Relaxed structures: P63mc InN(10-10) on Fm-3m AgCl(100)

3 cells of InN(10-10) on 4 of AgCl(100), with [0001] along [001]; the film is strained by +3.6% and −3.9% in the plane and −0.1% along its normal. The learned potential PET-MAD placed the film on the substrate, for up to three pairs of terminations. DFT then relaxed up to 6 Å on each side of the interface, with the rest of the substrate held and the rest of the film rigid, and the same atoms of each slab alone.

The interface (32 Ag, 32 Cl, 48 In and 48 N atoms), relaxed in r2SCAN+rVV10:
160
Lattice="3.8906 3.8906 0 -7.7811 7.7811 0 0 0 57.6" pbc="T T F"
Cl 0.009 0.025 6.776
Cl -3.882 3.916 6.776
Cl 0.009 3.916 6.776
Cl -3.882 7.806 6.776
Ag -1.936 1.965 6.986
Ag 1.954 1.965 6.986
Ag -5.827 5.856 6.986
Ag -1.936 5.856 6.986
Ag -3.868 3.911 9.555
Ag 0.022 3.911 9.555
Ag -7.759 7.801 9.555
Ag -3.868 7.801 9.555
Cl -1.923 1.969 9.684
Cl 1.968 1.969 9.684
Cl -5.814 5.86 9.684
Cl -1.923 5.86 9.684
Cl 0 0 12.403
Ag -1.945 1.945 12.403
Ag 1.945 1.945 12.403
Cl -3.891 3.891 12.403
Cl 0 3.891 12.403
Ag -5.836 5.836 12.403
Ag -1.945 5.836 12.403
Cl -3.891 7.781 12.403
Ag 0 0 15.155
Cl -1.945 1.945 15.155
Cl 1.945 1.945 15.155
Ag -3.891 3.891 15.155
Ag 0 3.891 15.155
Cl -5.836 5.836 15.155
Cl -1.945 5.836 15.155
Ag -3.891 7.781 15.155
Cl 0 0 17.905
Ag -1.945 1.945 17.905
Ag 1.945 1.945 17.905
Cl -3.891 3.891 17.905
Cl 0 3.891 17.905
Ag -5.836 5.836 17.905
Ag -1.945 5.836 17.905
Cl -3.891 7.781 17.905
Ag 0 0 20.657
Cl -1.945 1.945 20.657
Cl 1.945 1.945 20.657
Ag -3.891 3.891 20.657
Ag 0 3.891 20.657
Cl -5.836 5.836 20.657
Cl -1.945 5.836 20.657
Ag -3.891 7.781 20.657
Ag -1.578 2.11 23.333
Cl -3.964 7.751 23.296
Ag -1.914 9.599 23.296
Ag 1.645 1.773 23.381
Cl 0.047 7.635 23.403
Cl 0.263 4.126 23.52
Ag -1.971 5.743 23.453
Cl -4.071 11.45 23.519
Cl -1.848 9.599 25.872
Cl -1.483 2.752 25.962
Ag -3.916 8.016 26.03
Cl -2.499 5.833 26.171
Cl -6.281 9.128 26.174
Ag -4.29 10.937 26.23
Ag -0.265 7.23 26.31
Ag 0.678 4.353 26.51
In -1.06 2.633 28.533
N 1.345 5.011 28.506
N -1.104 7.68 28.511
N -3.834 10.322 28.451
In -3.549 5.301 28.554
In -6.216 7.893 28.566
In -2.861 8.602 29.291
N -1.823 4.413 29.447
N -4.407 7.087 29.366
N 0.705 1.848 29.457
In 2.257 3.342 29.465
In -0.322 5.956 29.459
N -2.498 8.983 31.443
In 0.305 1.412 31.54
N 2.68 3.777 31.546
In -2.28 4.009 31.527
N 0.095 6.374 31.549
In -4.859 6.617 31.473
N -0.558 3.139 32.486
In 0.968 4.661 32.498
N -3.151 5.749 32.466
In -1.627 7.286 32.468
N -5.732 8.322 32.468
In -4.192 9.842 32.474
In -0.973 2.721 34.548
In -3.567 5.314 34.548
In -6.16 7.908 34.548
N 1.392 5.086 34.558
N -1.202 7.68 34.558
N -3.796 10.273 34.558
N 0.743 1.844 35.536
In 2.269 3.369 35.545
N -1.85 4.438 35.536
In -0.324 5.963 35.545
N -4.444 7.032 35.536
In -2.918 8.556 35.545
In 0.324 1.424 37.611
N 2.689 3.789 37.621
In -2.27 4.018 37.611
N 0.095 6.383 37.621
In -4.864 6.611 37.611
N -2.499 8.977 37.621
N -0.553 3.141 38.598
In 0.973 4.666 38.608
N -3.147 5.735 38.598
In -1.621 7.26 38.608
N -5.741 8.329 38.598
In -4.215 9.853 38.608
In -0.973 2.721 40.674
N 1.392 5.086 40.683
In -3.567 5.314 40.674
N -1.202 7.68 40.683
In -6.16 7.908 40.674
N -3.796 10.273 40.683
N 0.743 1.844 41.661
In 2.269 3.369 41.671
N -1.85 4.438 41.661
In -0.324 5.963 41.671
N -4.444 7.032 41.661
In -2.918 8.556 41.671
In 0.324 1.424 43.737
N 2.689 3.789 43.746
In -2.27 4.018 43.737
N 0.095 6.383 43.746
In -4.864 6.611 43.737
N -2.499 8.977 43.746
N -0.553 3.141 44.724
In 0.973 4.666 44.734
N -3.147 5.735 44.724
In -1.621 7.26 44.734
N -5.741 8.329 44.724
In -4.215 9.853 44.734
In -0.961 2.73 46.808
N 1.402 5.091 46.809
In -3.554 5.324 46.808
N -1.192 7.685 46.809
In -6.148 7.917 46.808
N -3.786 10.278 46.809
In 2.264 3.359 47.739
In -0.33 5.953 47.739
In -2.924 8.546 47.739
N 0.743 1.839 47.784
N -1.851 4.433 47.784
N -4.445 7.026 47.784
In 0.343 1.437 49.924
N 2.716 3.807 49.858
In -2.251 4.031 49.924
N 0.123 6.401 49.858
In -4.845 6.625 49.924
N -2.471 8.994 49.858
In 0.878 4.561 50.584
In -1.716 7.155 50.584
In -4.31 9.748 50.584
N -0.56 3.128 50.825
N -3.154 5.722 50.825
N -5.748 8.316 50.825

The strained slab of P63mc InN(10-10) alone (48 In and 48 N atoms), relaxed in r2SCAN+rVV10:
96
Lattice="3.8906 3.8906 0 -7.7811 7.7811 0 0 0 35.84" pbc="T T F"
N 1.379 5.073 6.742
N -1.215 7.667 6.742
N -3.809 10.261 6.742
In -1.07 2.624 6.958
In -3.664 5.218 6.958
In -6.257 7.811 6.958
In 2.284 3.385 7.637
In -0.309 5.979 7.637
In -2.903 8.573 7.637
N 0.766 1.867 7.706
N -1.828 4.46 7.706
N -4.421 7.054 7.706
In 0.315 1.418 9.814
N 2.685 3.788 9.781
In -2.278 4.011 9.814
N 0.091 6.382 9.781
In -4.872 6.605 9.814
N -2.502 8.976 9.781
In 0.983 4.679 10.75
In -1.611 7.273 10.75
In -4.205 9.867 10.75
N -0.547 3.15 10.753
N -3.141 5.743 10.753
N -5.734 8.337 10.753
In -0.975 2.725 12.827
N 1.39 5.09 12.836
In -3.568 5.319 12.827
N -1.203 7.684 12.836
In -6.162 7.912 12.827
N -3.797 10.277 12.836
N 0.742 1.848 13.814
In 2.268 3.373 13.824
N -1.852 4.442 13.814
In -0.326 5.967 13.824
N -4.446 7.036 13.814
In -2.92 8.56 13.824
In 0.322 1.428 15.89
N 2.687 3.793 15.899
In -2.272 4.022 15.89
N 0.094 6.387 15.899
In -4.865 6.615 15.89
N -2.5 8.981 15.899
N -0.555 3.145 16.877
In 0.971 4.67 16.887
N -3.149 5.739 16.877
In -1.623 7.264 16.887
N -5.742 8.333 16.877
In -4.216 9.857 16.887
In -0.975 2.725 18.953
N 1.39 5.09 18.962
In -3.568 5.319 18.953
N -1.203 7.684 18.962
In -6.162 7.912 18.953
N -3.797 10.277 18.962
N 0.742 1.848 19.94
In 2.268 3.373 19.95
N -1.852 4.442 19.94
In -0.326 5.967 19.95
N -4.446 7.036 19.94
In -2.92 8.56 19.95
In 0.322 1.428 22.015
N 2.687 3.793 22.025
In -2.272 4.022 22.015
N 0.094 6.387 22.025
In -4.865 6.615 22.015
N -2.5 8.981 22.025
N -0.555 3.145 23.003
In 0.971 4.67 23.012
N -3.149 5.739 23.003
In -1.623 7.264 23.012
N -5.742 8.333 23.003
In -4.216 9.857 23.012
In -0.962 2.734 25.087
N 1.4 5.095 25.088
In -3.556 5.328 25.087
N -1.194 7.689 25.088
In -6.15 7.921 25.087
N -3.787 10.282 25.088
In 2.262 3.363 26.018
In -0.332 5.957 26.018
In -2.925 8.55 26.018
N 0.741 1.843 26.063
N -1.853 4.437 26.063
N -4.446 7.03 26.063
N 2.715 3.811 28.137
N 0.121 6.405 28.137
N -2.473 8.998 28.137
In 0.341 1.442 28.203
In -2.253 4.035 28.203
In -4.846 6.629 28.203
In 0.876 4.565 28.863
In -1.718 7.159 28.863
In -4.311 9.752 28.863
N -0.562 3.132 29.104
N -3.156 5.726 29.104
N -5.749 8.32 29.104
